Relaxed point defects in NaLi5Ga7AlSb2Te12 (P1)

Each is one defect in a periodic cell, named by the atoms that it adds and removes. Nearby atoms may have rearranged, and its site needn't be the most stable one. Unless it was free, the lattice is the bulk crystal's, which may come from another functional.

Te in place of one Al atom (AlGa14Li10Na2Sb4Te25, charge +3), relaxed in r2SCAN:
56
Lattice="-2.4737 6.0919 7.357 -0.0348 -8.9564 7.3535 15.3334 0.0031 0.0058" pbc="T T T"
Ga 8.167 0.063 0.236
Ga 11.633 0.474 1.872
Te 3.953 0.617 1.94
Te 3.865 -2.057 2.827
Te 11.586 -1.927 2.867
Li 6.553 -2.709 3.071
Li 14.126 -2.75 3.238
Te 13.224 2.133 3.305
Te 5.426 2.073 3.792
Ga 7.941 1.113 4.281
Ga 0.102 1.156 4.56
Te 7.682 -1.316 5.129
Te -0.037 -1.278 5.236
Li 2.528 -2.143 5.303
Li 10.288 -2.104 5.31
Te 10.16 -4.744 6.019
Te 8.962 2.843 5.959
Te 2.228 -4.706 6.141
Te 1.134 2.897 6.119
Li 11.627 2.126 6.207
Li 12.737 -5.614 6.325
Na 5.079 -5.449 6.401
Na 3.906 1.917 6.401
Te 12.622 -8.307 6.857
Te 5.576 -8.392 7.035
Te 11.589 -0.45 7.099
Te 4.009 -0.905 7.171
Ga 15.105 -8.905 7.409
Ga 6.586 -1.337 7.54
Ga -1.29 -1.205 7.569
Te 13.799 -3.743 8.124
Te 5.515 3.647 8.173
Te 12.8 3.62 8.172
Te 6.625 -3.848 8.324
Ga 9.066 -4.735 8.4
Ga 0.881 -4.598 8.377
Ga -0.118 2.661 8.405
Ga 7.917 2.684 8.405
Sb 0.429 -7.134 9.349
Sb 7.837 0.176 9.303
Sb 9.213 -7.295 9.352
Al 2.671 -0.856 9.414
Ga 10.346 -0.756 9.413
Sb 0.098 0.162 9.387
Te 2.34 -3.364 10.193
Te 10.302 -3.277 10.192
Li 4.938 -4.179 10.395
Li 12.857 -3.989 10.638
Te 3.899 0.75 11.087
Te 11.52 0.693 11.27
Ga 6.372 -0.043 11.574
Ga -1.372 -0.118 11.668
Li 8.619 -3.586 12.308
Te 6.071 -2.563 12.359
Te -1.258 -2.578 12.598
Li 1.246 -3.49 12.656

Al in place of one Te atom (Al3Ga14Li10Na2Sb4Te23, charge +5), loosely relaxed in r2SCAN:
56
Lattice="-2.4737 6.0919 7.357 -0.0348 -8.9564 7.3535 15.3334 0.0031 0.0058" pbc="T T T"
Ga 7.686 0.01 0.028
Ga 0.075 -0.093 0.806
Sb 8.92 1.459 1.916
Al 4.093 0.552 2.08
Sb 1.529 1.623 2.061
Ga 11.303 0.487 2.4
Te 3.803 -1.95 2.777
Te 11.532 -2.033 2.754
Li 6.391 -2.787 3.14
Li 14.114 -2.547 3.303
Te 12.811 2.007 3.855
Te 5.187 2.061 3.888
Ga -0.012 1.276 4.283
Ga 7.612 1.255 4.294
Te 7.72 -1.268 4.991
Li 2.626 -2.254 5.215
Li 10.251 -2.158 5.213
Te 0.123 -1.178 5.162
Te 10.247 -4.828 5.871
Te 0.941 3.128 5.852
Te 8.953 2.753 5.987
Te 2.443 -4.888 6.093
Li 11.507 1.936 6.269
Li 12.867 -5.295 6.426
Na 3.605 1.877 6.422
Na 5.403 -5.156 6.513
Te 11.697 -0.663 7.041
Te 5.18 -8.116 7.114
Te 4.126 -0.984 7.075
Te 13.088 -8.014 7.278
Ga 6.705 -1.287 7.372
Ga -1.124 -1.274 7.47
Ga 8.921 -5.198 8.028
Te 14.118 -3.789 8.225
Te 12.842 3.468 8.183
Te 5.253 3.627 8.182
Ga 0.081 2.807 8.28
Ga 7.679 2.754 8.273
Ga 1.146 -4.833 8.427
Te 6.964 -3.668 8.547
Sb 0.374 0.226 9.04
Ga 10.251 -0.724 9.173
Sb 7.781 0.25 9.224
Al 2.903 -0.952 9.359
Te 2.573 -3.426 10.132
Li 12.669 -4.428 10.335
Te 10.196 -3.167 10.408
Li 5.138 -4.301 10.505
Te 4.016 0.624 11.101
Te 11.683 0.6 11.185
Ga -0.966 0.458 11.254
Ga 6.431 -0.282 11.507
Al 11.249 -1.76 12.177
Te 6.344 -2.726 12.41
Li 1.329 -3.265 12.504
Li 8.816 -3.548 12.965
